Relaxed surfaces of TbCu4Ag (F-43m)

Miller indices refer to the conventional cell with roughly a = 7.1 Å. A slab's termination, or an adsorbate's site, needn't be the most stable one. Unless it was free, the lattice is the bulk crystal's, which may come from another functional.

A (110) slab (6 Ag, 24 Cu and 6 Tb atoms), relaxed in r2SCAN:
36
Lattice="7.083 0 0 0 10.0169 0 0 0 22.9161" pbc="T T F"
Cu 2.724 4.998 7.854
Cu 6.164 7.511 7.909
Tb 3.547 2.472 8.922
Cu 0.851 6.231 8.942
Cu 0.85 3.752 8.985
Ag 5.314 5.065 8.969
Tb 3.487 7.555 8.961
Cu 0.845 8.788 9.012
Cu 0.844 1.242 9.055
Ag 5.414 9.96 9.086
Cu 6.157 2.523 10.114
Cu 2.697 0.003 10.167
Cu 2.673 5.011 10.228
Cu 6.212 7.488 10.263
Cu 4.399 1.255 11.416
Ag 1.841 2.527 11.446
Cu 4.39 3.74 11.418
Tb 0.06 0 11.458
Tb 7.076 5.008 11.458
Cu 4.39 6.277 11.498
Ag 1.841 7.49 11.47
Cu 4.399 8.761 11.501
Cu 6.212 2.529 12.653
Cu 2.673 5.006 12.688
Cu 2.697 10.014 12.749
Cu 6.157 7.494 12.802
Ag 5.414 0.057 13.83
Cu 0.845 1.229 13.904
Ag 5.314 4.952 13.947
Cu 0.85 6.265 13.931
Cu 0.844 8.775 13.861
Tb 3.487 2.462 13.955
Cu 0.851 3.786 13.974
Tb 3.547 7.545 13.995
Cu 6.164 2.506 15.007
Cu 2.724 5.019 15.062

A (110) slab with S added as an adsorbate (6 Ag, 24 Cu, 1 S and 6 Tb atoms), relaxed in r2SCAN with the first 22 atoms held:
37
Lattice="7.083 0 0 0 10.0169 0 0 0 22.9161" pbc="T T F"
Cu 2.724 4.998 6.604
Cu 6.164 7.511 6.659
Tb 3.547 2.472 7.672
Cu 0.85 3.752 7.735
Ag 5.314 5.065 7.719
Cu 0.851 6.231 7.692
Tb 3.487 7.555 7.711
Cu 0.844 1.242 7.805
Cu 0.845 8.788 7.762
Ag 5.414 9.96 7.836
Cu 2.697 0.003 8.917
Cu 6.157 2.523 8.864
Cu 2.673 5.011 8.978
Cu 6.212 7.488 9.013
Tb 0.06 0 10.208
Cu 4.399 1.255 10.166
Ag 1.841 2.527 10.196
Cu 4.39 3.74 10.168
Tb 7.076 5.008 10.208
Cu 4.39 6.277 10.248
Ag 1.841 7.49 10.22
Cu 4.399 8.761 10.251
Cu 2.673 0 11.377
Cu 6.221 2.506 11.412
Cu 2.671 5.008 11.428
Cu 6.163 7.52 11.55
Ag 5.456 0.063 12.58
Cu 0.793 1.269 12.743
Tb 3.476 2.432 12.747
Cu 0.853 3.802 12.703
Ag 5.308 4.967 12.691
Cu 0.842 6.255 12.67
Cu 0.78 8.746 12.724
Tb 3.54 7.571 12.779
S 2.511 9.996 13.715
Cu 6.123 2.609 13.773
Cu 2.737 5.021 13.795

A (110) slab with S added as an adsorbate (6 Ag, 24 Cu, 1 S and 6 Tb atoms), relaxed in r2SCAN with the first 22 atoms held:
37
Lattice="7.083 0 0 0 10.0169 0 0 0 22.9161" pbc="T T F"
Cu 2.724 4.998 6.604
Cu 6.164 7.511 6.659
Tb 3.547 2.472 7.672
Cu 0.85 3.752 7.735
Ag 5.314 5.065 7.719
Cu 0.851 6.231 7.692
Tb 3.487 7.555 7.711
Cu 0.844 1.242 7.805
Cu 0.845 8.788 7.762
Ag 5.414 9.96 7.836
Cu 2.697 0.003 8.917
Cu 6.157 2.523 8.864
Cu 2.673 5.011 8.978
Cu 6.212 7.488 9.013
Tb 0.06 0 10.208
Cu 4.399 1.255 10.166
Ag 1.841 2.527 10.196
Cu 4.39 3.74 10.168
Tb 7.076 5.008 10.208
Cu 4.39 6.277 10.248
Ag 1.841 7.49 10.22
Cu 4.399 8.761 10.251
Cu 6.191 2.519 11.42
Cu 2.675 5.009 11.441
Cu 2.665 10.005 11.487
Cu 6.178 7.473 11.554
Ag 5.401 0.04 12.553
Ag 5.349 5.033 12.619
Cu 0.835 8.776 12.619
Cu 0.745 1.237 12.709
Tb 3.441 2.41 12.733
Cu 0.852 3.768 12.682
Cu 0.904 6.256 12.725
Tb 3.519 7.565 12.732
Cu 6.087 2.648 13.835
Cu 2.728 4.949 13.865
S 4.349 3.737 14.853

A (110) slab with S added as an adsorbate (6 Ag, 24 Cu, 1 S and 6 Tb atoms), relaxed in r2SCAN with the first 22 atoms held:
37
Lattice="7.083 0 0 0 10.0169 0 0 0 22.9161" pbc="T T F"
Cu 2.724 4.998 6.604
Cu 6.164 7.511 6.659
Tb 3.547 2.472 7.672
Cu 0.85 3.752 7.735
Ag 5.314 5.065 7.719
Cu 0.851 6.231 7.692
Tb 3.487 7.555 7.711
Cu 0.844 1.242 7.805
Cu 0.845 8.788 7.762
Ag 5.414 9.96 7.836
Cu 2.697 0.003 8.917
Cu 6.157 2.523 8.864
Cu 2.673 5.011 8.978
Cu 6.212 7.488 9.013
Tb 0.06 0 10.208
Cu 4.399 1.255 10.166
Ag 1.841 2.527 10.196
Cu 4.39 3.74 10.168
Tb 7.076 5.008 10.208
Cu 4.39 6.277 10.248
Ag 1.841 7.49 10.22
Cu 4.399 8.761 10.251
Cu 6.198 2.494 11.415
Cu 2.694 4.996 11.462
Cu 2.699 9.999 11.484
Cu 6.133 7.483 11.551
Ag 5.442 0.043 12.59
Cu 0.793 3.825 12.601
Cu 0.863 6.29 12.64
Cu 0.849 8.745 12.587
Cu 0.874 1.155 12.747
Ag 5.269 4.909 12.664
Tb 3.499 2.407 12.811
Tb 3.526 7.495 12.767
Cu 6.267 2.526 13.835
Cu 2.57 4.892 13.882
S 1.528 2.723 14.557
